Relaxed structures: amorphous Si61K30P9 oxide

A learned potential made each cell by melting and quenching, and DFT then relaxed it at 0 K.

A cell of the glass, with its volume free (K11O59P3Si23), relaxed in r2SCAN+rVV10:
96
Lattice="11.5614 0 0 0 11.5614 0 0 0 11.5614" pbc="T T T"
K 0.03 0.334 0.12
Si 2.38 8.887 0.185
K 0.619 6.249 0.544
Si 5.343 8.74 0.613
O 5.566 10.349 0.576
O 5.694 1.43 0.762
O 8.651 9.176 0.908
O 10.03 4.777 1.158
O 2.853 5.134 1.195
Si 6.174 0.02 1.411
O 7.791 11.543 1.393
O 1.77 8.554 1.576
O 5.877 5.65 1.698
K 7.488 3.675 1.831
Si 8.767 10.387 1.956
O 5.417 8.317 2.169
O 10.287 10.92 2.252
P 2.778 5.409 2.658
Si 5.381 6.757 2.668
O 5.696 11.559 2.947
K 10.398 6.802 3.08
O 1.434 5.73 3.236
O 3.797 6.514 3.15
O 3.304 4.092 3.426
O 8.542 9.925 3.523
O 5.401 2.492 3.696
O 7.775 1.46 3.858
Si 10.142 10.44 3.902
Si 6.194 1.108 4.014
O 6.227 6.891 4.085
K 2.181 8.704 4.08
O 11.102 9.302 4.346
Si 4.417 3.525 4.444
O 7.865 4.788 4.514
O 10.014 0.274 4.749
K 0.839 3.738 4.926
Si 6.582 5.651 5.033
Si 8.871 1.368 5.096
O 9.628 2.825 5.139
O 5.299 4.669 5.165
O 10.374 5.38 5.315
O 5.885 0.486 5.446
Si 9.183 4.376 5.454
O 3.554 2.745 5.56
K 6.147 9.235 5.668
O 3.719 9.098 6.326
O 8.045 1.095 6.433
O 6.93 6.318 6.484
K 10.878 7.866 6.466
Si 6.375 0.899 6.989
O 8.51 4.309 6.973
Si 3.61 2.202 7.092
O 1.779 10.769 7.12
O 9.894 10.07 7.321
O 4.613 0.994 7.373
O 2.016 1.89 7.364
Si 2.773 9.472 7.505
Si 7.647 5.481 7.686
O 6.589 2.363 7.804
Si 1.319 0.504 7.931
O 11.247 0.641 7.901
O 1.733 8.248 7.906
O 6.706 11.102 7.892
O 4.154 3.47 8.018
P 10.362 10.906 8.445
O 8.679 6.43 8.46
Si 5.682 3.408 8.615
O 6.457 4.845 8.611
K 9.503 2.652 8.702
O 3.468 10.014 8.93
O 9.107 0.181 9.016
O 11.189 7.195 9.016
Si 1.302 7.348 9.207
Si 7.609 11.132 9.234
O 1.986 5.948 9.425
O 1.835 0.499 9.479
Si 9.845 6.541 9.607
O 11.097 10.343 9.601
O 7.821 9.688 9.914
Si 3.078 11.134 10.018
K 1.896 3.531 10.091
O 6.898 0.642 10.211
O 5.518 2.961 10.178
O 10.254 5.102 10.208
O 4.238 0.667 10.283
O 1.494 8.282 10.531
Si 5.582 1.424 10.703
O 9.128 7.462 10.723
K 4.581 5.744 10.856
O 8.635 3.39 11.086
Si 8.049 8.59 11.08
O 11.144 3.028 11.2
P 9.978 3.985 11.428
O 6.55 8.01 11.35
O 2.579 10.51 11.424
O 3.948 8.312 11.509

A cell of the glass, with its volume free (K12O62P4Si23), relaxed in r2SCAN+rVV10:
101
Lattice="11.801 0 0 0 11.801 0 0 0 11.801" pbc="T T T"
Si 4.426 10.079 0.373
O 3.142 9.071 0.488
K 8.347 0.092 0.683
Si 3.072 7.441 0.73
O 5.692 9.199 0.882
Si 0.317 7.978 1.04
Si 0.688 10.836 1.257
O 4.357 11.436 1.292
O 6.956 3.86 1.468
O 10.823 7.144 1.475
O 1.67 7.203 1.549
O 11.437 0.257 1.561
O 4.274 7.083 1.733
O 0.086 9.43 1.742
O 6.818 7.167 2.046
O 1.99 11.097 2.142
O 11.422 2.863 2.177
Si 5.492 8.125 2.166
O 2.976 1.708 2.393
Si 3.352 0.099 2.47
O 6.759 1.567 2.588
P 6.957 3.049 2.71
Si 11.371 1.318 2.774
O 8.992 6.068 2.953
Si 10.491 6.64 2.98
O 11.59 5.472 3.201
Si 11.764 3.916 3.4
Si 7.668 6.922 3.395
O 8.376 3.303 3.459
O 9.961 1.156 3.567
O 5.272 8.804 3.553
Si 2.183 2.221 3.741
O 1.558 3.727 3.705
O 5.938 3.671 3.741
O 0.831 1.248 3.81
O 8.193 8.411 3.852
O 3.85 11.602 3.97
O 10.668 7.723 4.17
K 6.693 11.113 4.239
K 2.749 6.306 4.256
Si 9.415 2.483 4.359
O 6.885 6.073 4.505
O 10.759 3.421 4.601
Si 9.452 8.626 4.901
O 3.133 2.086 5.005
Si 6.014 4.754 4.995
O 9.914 10.044 5.347
Si 3.933 0.675 5.399
O 4.631 5.18 5.574
O 8.822 2.094 5.808
O 5.356 0.833 5.979
O 6.93 3.979 6.124
O 8.803 7.736 6.158
K 5.215 8.003 6.157
K 0.853 9.529 6.364
O 2.769 11.753 6.368
O 2.694 7.599 6.601
Si 8.085 3.154 6.848
K 11.785 2.948 7.166
O 9.29 4.207 7.252
O 1.338 5.416 7.385
O 10.989 7.188 7.401
K 9.74 11.632 7.549
Si 9.425 7.58 7.614
K 4.582 3.34 7.653
P 2.236 0.537 7.75
O 2.302 2.029 7.831
Si 2.445 6.685 7.838
O 0.86 11.766 7.963
O 7.575 2.408 8.17
Si 0.173 6.202 8.248
O 4.67 9.452 8.266
O 9.251 9.003 8.405
O 8.716 6.423 8.506
Si 9.393 4.945 8.708
O 3.716 6.185 8.736
O 3.276 11.795 8.806
O 10.999 5.16 9.021
O 1.262 7.178 8.953
O 10.005 1.974 9.119
Si 3.744 10.257 9.214
O 11.349 9.657 9.472
Si 8.538 2.401 9.594
O 2.274 9.574 9.57
O 8.645 4.116 9.846
K 6.682 8.845 9.829
P 9.822 9.342 9.892
P 4.242 5.879 10.221
K 0.365 1.495 10.294
O 9.16 10.612 10.291
O 4.209 4.401 10.391
O 5.525 6.611 10.434
Si 0.907 9.535 10.38
O 9.667 8.133 10.733
O 4.543 10.553 10.653
O 7.738 1.754 10.77
O 3.121 6.561 11.17
O 0.632 8.225 11.291
O 0.902 10.827 11.444
K 5.422 2.416 11.645
K 7.803 5.805 11.762

A cell of the glass, with its volume free (K11O61P3Si24), relaxed in r2SCAN+rVV10:
99
Lattice="11.5327 0 0 0 11.5327 0 0 0 11.5327" pbc="T T T"
Si 9.321 10.956 0.038
Si 1.55 6.521 0.062
O 5.933 2.215 0.537
O 0.061 6.612 0.669
K 6.189 8.673 0.659
O 3.79 10.041 0.734
P 4.552 2.72 0.785
O 10.552 10.243 0.811
O 10.872 2.386 0.996
O 2.409 5.574 1.083
O 9.222 5.639 1.117
Si 4.058 5.681 1.131
O 8.149 11.37 1.082
O 3.533 1.956 1.53
O 4.653 4.18 1.456
K 8.247 2.865 1.736
K 1.856 0.053 1.789
Si 10.421 6.567 1.759
O 4.705 6.793 2.012
O 9.856 8.037 2.085
Si 10.569 9.532 2.309
K 1.329 3.439 2.433
Si 7.917 10.928 2.679
O 6.822 9.829 2.866
K 4.091 9.116 3.04
O 0.45 9.512 2.967
O 10.955 5.859 3.132
O 9.424 10.37 3.16
O 7.814 0.817 3.485
K 6.401 5.57 3.499
O 9.912 3.715 3.876
K 10.501 1.245 4.061
O 1.543 1.495 4.069
O 6.659 3.152 4.168
P 10.132 5.114 4.301
Si 7.001 1.699 4.634
O 8.96 5.954 4.711
O 3.333 11.162 4.948
O 5.736 0.737 5.024
K 8.171 8.626 4.99
K 1.208 8.597 5.183
Si 2.122 0.733 5.29
O 5.483 9.667 5.434
O 11.244 5.146 5.456
O 3.632 7.957 5.463
O 6.076 7.23 5.672
Si 4.815 11.148 5.653
O 7.982 1.773 5.948
P 5.003 8.227 5.968
O 0.95 11.33 6.014
O 2.752 1.637 6.533
K 7.259 4.504 6.475
O 10.646 9.785 6.839
O 10.212 0.909 6.852
O 10.817 7.229 6.945
Si 11.297 5.666 6.994
Si 11.293 11.285 7.101
O 4.579 11.423 7.247
Si 8.651 1.291 7.361
O 1.29 5.656 7.475
O 4.985 8.589 7.504
Si 3.654 1.117 7.767
Si 10.297 8.515 7.757
O 10.377 4.799 7.976
O 7.937 0.175 8.164
O 8.805 2.756 8.184
O 8.7 8.408 8.192
O 4.667 2.241 8.371
O 3.331 6.86 8.539
O 0.329 11.317 8.594
O 3.064 4.257 8.733
Si 2.277 5.661 8.754
Si 4.567 7.839 8.855
O 2.776 0.669 9.031
Si 9.805 3.689 9.029
O 5.678 4.384 9.34
O 5.913 7.02 9.329
O 10.77 8.617 9.336
Si 4.318 3.47 9.362
Si 1.465 0.02 9.713
O 10.94 2.864 9.804
Si 9.17 8.552 9.783
O 4.206 8.924 9.97
K 6.257 0.328 10.057
O 9.003 4.579 10.146
O 1.424 5.854 10.115
Si 5.773 5.709 10.27
O 1.881 10.15 10.348
O 8.853 7.233 10.627
O 8.613 9.825 10.591
O 9.81 0.697 10.731
O 0.898 1.007 10.85
O 3.912 3.038 10.86
Si 11.008 1.806 11.081
O 4.387 5.897 11.052
Si 3.053 9.311 11.104
Si 8.58 5.74 11.16
O 6.974 5.627 11.347
O 2.271 7.937 11.512

A cell of the glass, with its volume free (K11O61P3Si24), relaxed in r2SCAN+rVV10:
99
Lattice="11.4614 0 0 0 11.4614 0 0 0 11.4614" pbc="T T T"
O 2.867 0.993 0.234
O 11.033 7.864 0.153
K 11.353 0.764 0.28
O 4.252 3.178 0.312
Si 4.711 4.718 0.26
O 4.963 7.843 0.346
Si 6.157 8.925 0.278
O 3.412 5.721 0.362
Si 3.458 7.341 0.425
O 9.043 2.045 0.781
O 5.902 10.447 0.768
Si 8.596 3.525 1.05
O 7.373 8.382 1.207
O 9.923 4.512 1.307
O 5.68 5.236 1.406
O 2.687 7.939 1.709
Si 3.037 0.598 1.776
Si 10.959 7.71 1.754
O 2.233 10.652 1.94
O 0.119 6.27 2.245
O 7.638 3.882 2.346
O 4.527 0.525 2.352
O 9.517 7.731 2.449
O 0.363 8.919 2.387
Si 5.512 10.682 2.364
Si 1.972 9.171 2.491
O 2.346 1.795 2.631
O 0.636 3.761 2.592
Si 10.863 4.835 2.565
Si 7.91 7.884 2.634
Si 6.524 5.016 2.789
O 11.268 1.275 3.032
O 4.979 9.362 2.998
O 7.278 6.479 3.066
O 6.856 11.307 3.095
Si 1.021 2.345 3.273
O 7.811 8.945 3.899
O 9.32 11.084 3.921
O 5.573 4.684 3.986
O 10.109 4.835 3.998
Si 10.073 1.012 4.108
O 2.306 8.931 4.054
O 9.148 2.33 4.204
K 4.402 7.218 4.207
Si 7.781 10.555 4.174
K 6.111 2.279 4.747
O 1.186 2.619 4.895
Si 9.331 3.771 5.015
O 2.027 11.281 4.995
K 10.447 7.517 5.189
P 1.994 9.834 5.332
O 10.89 0.966 5.556
O 7.322 11.027 5.647
O 8.086 4.261 5.774
O 0.771 9.275 5.989
P 0.196 2.234 6.053
O 10.618 3.39 6.082
O 3.306 9.523 6.175
K 5.779 5.24 6.522
O 3.646 6.955 6.983
Si 7.474 0.005 7.25
K 3.111 0.613 7.343
O 0.839 2.024 7.354
O 4.791 3.001 7.414
Si 3.628 8.458 7.4
O 9.509 6.591 7.494
O 8.747 0.849 7.6
O 6.057 0.706 7.718
K 10.794 10.694 7.738
K 2.471 4.584 7.986
O 5.01 9.058 8.036
O 7.507 10.002 8.001
O 7.023 7.429 8.15
Si 5.472 2.058 8.474
Si 8.221 6.432 8.522
O 2.445 8.995 8.476
K 9.685 3.128 8.566
O 7.549 4.966 8.648
Si 6.5 8.905 8.605
O 0.099 5.511 8.931
Si 10.542 6.685 8.859
O 11.064 8.225 9.033
O 6.723 2.669 9.378
O 4.417 1.543 9.633
O 9.158 6.65 9.843
Si 6.896 4.185 9.923
P 2.524 9.208 10.009
O 2.159 2.979 10.086
O 6.639 9.015 10.206
O 5.483 4.913 10.282
Si 11.037 9.046 10.457
O 1.124 9.735 10.45
O 3.63 10.03 10.487
O 2.579 7.724 10.557
O 10.059 10.253 10.575
K 7.84 0.261 10.705
Si 3.374 2.215 10.719
O 7.9 4.191 11.167
K 0.915 4.872 11.231

A cell of the glass, with its volume free (K12O62P4Si23), relaxed in r2SCAN+rVV10:
101
Lattice="11.9536 0 0 0 11.9536 0 0 0 11.9536" pbc="T T T"
Si 9.861 10.389 0.052
O 3.659 2.813 0.181
Si 3.616 6.41 0.167
Si 5.109 2.249 0.611
O 8.494 4.808 0.668
O 10.437 6.573 0.703
Si 11.512 7.785 0.727
Si 5.949 7.931 0.706
O 10.854 9.252 0.749
O 5.123 6.555 0.838
O 6.042 3.562 0.956
O 9.43 11.458 1.096
O 7.543 7.779 1.154
O 2.598 6.329 1.427
O 5.259 9.229 1.359
Si 7.51 3.906 1.536
O 4.944 1.173 1.796
O 8.137 2.47 2.135
O 0.482 7.68 2.055
O 2.263 0.628 2.262
O 2.869 8.818 2.408
Si 2.026 7.43 2.485
K 7.376 11.736 2.538
K 11.726 11.832 2.578
Si 4.338 9.435 2.703
Si 3.734 0.549 2.761
O 7.404 4.505 3.084
O 4.325 10.987 3.061
K 1.61 2.937 3.335
K 9.277 6.591 3.3
Si 7.754 2.995 3.699
O 10.969 4.372 3.856
O 5.104 8.604 3.852
O 2.148 6.903 3.991
O 3.943 1.402 4.166
O 6.442 2.227 4.197
O 11.355 1.712 4.449
O 8.932 2.812 4.737
Si 10.555 3.018 4.776
O 3.716 5.037 4.983
O 8.079 11.381 5.017
Si 5.22 1.69 5.12
O 7.026 7.342 5.103
Si 2.342 5.905 5.24
O 1.178 4.807 5.279
Si 11.501 5.16 5.255
Si 5.77 8.392 5.309
O 11.245 6.678 5.442
O 6.297 4.973 5.601
O 8.695 5.581 5.642
O 5.65 0.349 5.869
P 7.362 6.071 6.039
O 6.203 9.752 5.994
Si 6.902 11.238 6.034
O 4.796 2.887 6.146
Si 4.814 4.49 6.057
O 10.925 3.872 6.189
O 4.714 7.639 6.235
K 10.306 0.089 6.385
O 2.45 6.652 6.694
K 9.716 7.921 7.151
Si 3.942 6.797 7.356
O 4.49 5.25 7.461
O 7.188 6.449 7.475
O 7.288 11.365 7.647
O 8.581 1.589 7.659
K 8.989 4.114 8.131
P 7.706 0.701 8.477
O 10.141 10.127 8.451
O 6.255 1.386 8.71
O 4.166 7.455 8.795
O 11.935 11.906 8.785
K 0.386 4.691 8.891
O 11.298 7.293 9.134
O 1.801 7.792 9.307
P 11.151 10.768 9.321
K 2.43 0.476 9.432
K 6.146 5.705 9.744
O 3.509 9.953 9.712
O 8.175 0.248 9.818
O 4.745 3.295 9.794
P 0.382 8.063 9.826
Si 3.284 8.422 9.801
O 0.286 9.614 9.78
Si 6.153 2.463 9.968
O 2.068 3.154 9.973
O 7.404 3.396 10.103
K 5.948 10.772 10.222
Si 3.381 3.579 10.686
O 10.357 4.609 10.678
O 8.631 6.724 10.839
O 10.662 11.136 10.776
O 3.503 5.189 11.106
O 6.397 8.206 11.073
K 9.543 1.938 11.232
O 5.831 1.502 11.308
O 3.464 7.801 11.312
O 8.736 9.427 11.275
O 0.507 7.685 11.35
Si 8.001 8.038 11.509
Si 9.57 5.569 11.61
